Relaxed crystal structures

NaAlO2 (P63/mmc), relaxed in r2SCAN:
{"group": "P6_3/mmc", "cell": {"a": 2.858, "c": 10.626}, "sites": [["Al", "2a", 0, 0, 0], ["Na", "2d", "1/3", "2/3", 0.75], ["O", "4f", "1/3", "2/3", 0.0942]]}

NaAlO2 (Pbca), relaxed in r2SCAN:
{"group": "Pbca", "cell": {"a": 5.147, "b": 10.34, "c": 14.386}, "sites": [["Na", "8c", 0.7735, 0.0032, 0.0569], ["Na", "8c", 0.7703, 0.2779, 0.1855], ["Al", "8c", 0.2841, 0.0184, 0.1901], ["Al", "8c", 0.2556, 0.2703, 0.0657], ["O", "8c", 0.5205, 0.3182, -0.0036], ["O", "8c", 0.1047, 0.4146, 0.1014], ["O", "8c", 0.4512, 0.9842, 0.2942], ["O", "8c", 0.3551, 0.1808, 0.1631]]}
